Relaxed crystal structures

Sr5NbN5 (Pbcm), relaxed in r2SCAN:
{"group": "Pbcm", "cell": {"a": 6.456, "b": 17.898, "c": 7.289}, "sites": [["Sr", "4c", 0.0412, 0.25, 0], ["Sr", "4d", 0.1855, 0.0805, 0.25], ["Sr", "4d", 0.495, 0.735, 0.25], ["Sr", "8e", 0.2913, 0.5753, 0.0065], ["Nb", "4d", 0.2783, 0.4069, 0.25], ["N", "4d", -0.0034, 0.4482, 0.25], ["N", "4d", 0.1423, 0.6761, 0.25], ["N", "4d", 0.4746, 0.489, 0.25], ["N", "8e", 0.352, 0.1539, 0.5317]]}

Ba5NbN5 (Pbcm), relaxed in r2SCAN:
{"group": "Pbcm", "cell": {"a": 6.751, "b": 18.859, "c": 7.675}, "sites": [["Ba", "4c", 0.0384, 0.25, 0], ["Ba", "4d", 0.1914, 0.0794, 0.25], ["Ba", "4d", 0.5053, 0.7343, 0.25], ["Ba", "8e", 0.2778, 0.5728, 0.0077], ["Nb", "4d", 0.2849, 0.409, 0.25], ["N", "4d", 0.0219, 0.4554, 0.25], ["N", "4d", 0.1559, 0.6825, 0.25], ["N", "4d", 0.4812, 0.485, 0.25], ["N", "8e", 0.347, 0.149, 0.5421]]}

Ca5NbN5 (Pbcm), relaxed in r2SCAN:
{"group": "Pbcm", "cell": {"a": 6.134, "b": 16.93, "c": 6.881}, "sites": [["Ca", "4c", 0.0284, 0.25, 0], ["Ca", "4d", 0.1757, 0.081, 0.25], ["Ca", "4d", 0.5037, 0.7356, 0.25], ["Ca", "8e", 0.3113, 0.58, 0.0057], ["Nb", "4d", 0.2586, 0.4068, 0.25], ["N", "4d", -0.0418, 0.4431, 0.25], ["N", "4d", 0.1521, 0.6761, 0.25], ["N", "4d", 0.4629, 0.4935, 0.25], ["N", "8e", 0.3419, 0.157, 0.5218]]}

Sr5TaN5 (Pbcm), relaxed in r2SCAN:
{"group": "Pbcm", "cell": {"a": 6.455, "b": 17.897, "c": 7.287}, "sites": [["Sr", "4c", 0.0408, 0.25, 0], ["Sr", "4d", 0.1864, 0.0802, 0.25], ["Sr", "4d", 0.4955, 0.7346, 0.25], ["Sr", "8e", 0.2902, 0.5751, 0.0066], ["Ta", "4d", 0.2791, 0.4068, 0.25], ["N", "4d", -0.0021, 0.4484, 0.25], ["N", "4d", 0.1427, 0.676, 0.25], ["N", "4d", 0.4751, 0.4889, 0.25], ["N", "8e", 0.3517, 0.1539, 0.5321]]}

Ca5TaN5 (Pbcm), relaxed in r2SCAN:
{"group": "Pbcm", "cell": {"a": 6.134, "b": 16.931, "c": 6.88}, "sites": [["Ca", "4c", 0.0286, 0.25, 0], ["Ca", "4d", 0.177, 0.0806, 0.25], ["Ca", "4d", 0.5034, 0.7351, 0.25], ["Ca", "8e", 0.3099, 0.5799, 0.0059], ["Ta", "4d", 0.26, 0.4067, 0.25], ["N", "4d", -0.0404, 0.4431, 0.25], ["N", "4d", 0.1517, 0.676, 0.25], ["N", "4d", 0.4634, 0.4935, 0.25], ["N", "8e", 0.3422, 0.1569, 0.5221]]}

Ca5PN5 (Pbcm), relaxed in r2SCAN:
{"group": "Pbcm", "cell": {"a": 5.903, "b": 16.216, "c": 6.678}, "sites": [["Ca", "4c", 0.0446, 0.25, 0], ["Ca", "4d", 0.1881, 0.0778, 0.25], ["Ca", "4d", 0.4939, 0.7342, 0.25], ["Ca", "8e", 0.2842, 0.5727, 0.0099], ["P", "4d", 0.3036, 0.4074, 0.25], ["N", "4d", 0.0415, 0.4463, 0.25], ["N", "4d", 0.1354, 0.6743, 0.25], ["N", "4d", 0.4869, 0.4863, 0.25], ["N", "8e", 0.3584, 0.1514, 0.5455]]}
